Relaxed surfaces of V2NbC (P63/mmc)

Miller indices refer to the conventional cell with roughly a = 2.9 Å, c = 13.5 Å. A slab's termination, or an adsorbate's site, needn't be the most stable one. Unless it was free, the lattice is the bulk crystal's, which may come from another functional.

A (0001) slab (2 C, 2 Nb and 4 V atoms), relaxed in r2SCAN with the first 3 atoms held:
8
Lattice="2.8707 0 0 -1.4353 2.4861 0 0 0 26.653" pbc="T T F"
Nb 1.435 0.829 12.107
V 0 1.657 14.546
C 0 0 15.685
V 1.435 0.829 7.418
C 0 0 8.496
V 0 1.657 9.648
V 1.435 0.829 16.816
Nb 0 1.657 19.215

A (1 0 -1 10) slab (18 C, 18 Nb and 36 V atoms), relaxed in r2SCAN with the first 26 atoms held:
72
Lattice="2.8707 0 0 0 28.6864 0 0 0 25.8497" pbc="T T F"
V 1.435 4.118 11.017
V 0 28.077 11.111
Nb 1.435 8.208 11.478
V 0 13.016 11.525
C 1.435 0.677 11.684
C 0 15.021 11.684
V 0 17.025 11.844
Nb 1.435 21.833 11.891
V 0 1.964 12.258
V 1.435 25.923 12.352
Nb 0 6.053 12.718
V 1.435 10.862 12.765
C 1.435 12.866 12.925
C 0 27.209 12.925
V 1.435 14.87 13.085
Nb 0 19.679 13.132
V 1.435 28.495 13.498
V 0 23.768 13.592
Nb 1.435 3.899 13.958
V 0 8.707 14.005
C 0 10.711 14.165
C 1.435 25.055 14.165
V 0 12.716 14.325
Nb 1.435 17.524 14.372
V 0 26.341 14.739
V 1.435 21.614 14.832
V 1.435 5.967 7.505
C 0 7.285 7.851
V 1.435 19.589 7.885
C 1.435 21.476 8.036
Nb 0 14.6 8.152
V 1.435 23.322 8.461
Nb 0 28.353 8.457
V 1.435 8.415 8.611
V 0 3.718 8.683
V 0 17.267 9.049
Nb 1.435 12.288 9.091
C 1.435 4.978 9.208
C 0 19.275 9.17
V 0 21.283 9.43
Nb 1.435 26.113 9.378
V 0 6.302 9.755
V 1.435 1.524 9.871
Nb 0 10.265 10.31
V 1.435 15.155 10.295
C 0 2.83 10.445
C 1.435 17.157 10.438
V 1.435 19.147 10.582
Nb 0 24.067 10.718
Nb 0 1.665 15.132
V 1.435 6.585 15.268
C 1.435 8.575 15.412
C 0 22.902 15.405
Nb 0 15.467 15.539
V 1.435 10.577 15.555
V 1.435 24.208 15.978
V 0 19.43 16.095
V 0 4.449 16.42
Nb 1.435 28.305 16.472
C 1.435 20.754 16.642
C 0 6.457 16.68
V 0 8.465 16.801
Nb 1.435 13.444 16.759
V 1.435 17.317 17.239
V 0 22.014 17.167
V 1.435 2.41 17.388
Nb 0 26.066 17.393
Nb 0 11.132 17.698
C 1.435 4.256 17.814
V 1.435 6.143 17.965
C 0 18.447 17.999
V 1.435 19.765 18.344

A (10-18) slab (16 C, 16 Nb and 32 V atoms), relaxed in r2SCAN with the first 28 atoms held:
64
Lattice="2.8707 0 0 0 24.5032 0 0 0 25.9131" pbc="T T F"
V 1.435 20.604 10.734
C 1.435 6.342 10.778
V 1.435 16.583 10.822
C 1.435 18.594 10.778
V 0 7.68 11.218
Nb 0 11.795 11.262
Nb 1.435 23.374 11.746
V 1.435 2.987 11.79
C 0 4.324 12.23
C 0 16.576 12.23
V 0 18.586 12.187
V 0 14.566 12.274
V 1.435 5.662 12.671
Nb 1.435 9.777 12.715
V 0 0.969 13.242
Nb 0 21.356 13.199
V 1.435 16.568 13.639
C 1.435 2.306 13.683
V 1.435 12.548 13.727
C 1.435 14.558 13.683
V 0 3.644 14.123
Nb 0 7.76 14.167
Nb 1.435 19.339 14.651
V 1.435 23.454 14.695
C 0 0.289 15.135
C 0 12.54 15.135
V 0 14.55 15.091
V 0 10.53 15.179
V 0 9.045 7.536
Nb 0 5.015 7.69
C 1.435 10.404 7.687
C 1.435 22.644 7.934
V 1.435 20.743 7.999
V 1.435 0.025 8.124
V 0 11.611 8.327
Nb 0 15.809 8.68
Nb 1.435 2.84 8.827
V 1.435 7.021 8.899
C 0 20.587 9.315
V 0 22.606 9.333
C 0 8.367 9.362
V 0 18.58 9.382
V 1.435 9.75 9.724
Nb 1.435 13.679 9.839
V 0 4.997 10.314
Nb 0 0.938 10.353
V 1.435 1.634 15.599
Nb 1.435 5.692 15.56
Nb 0 17.455 16.074
V 0 21.384 16.189
V 1.435 12.554 16.531
V 1.435 8.528 16.58
C 1.435 10.547 16.598
C 1.435 22.767 16.551
V 0 24.113 17.014
Nb 0 3.79 17.086
Nb 1.435 15.325 17.233
V 1.435 19.523 17.587
V 0 6.606 17.789
V 0 10.391 17.914
C 0 8.49 17.979
Nb 1.435 1.615 18.223
C 0 20.729 18.226
V 1.435 22.089 18.377
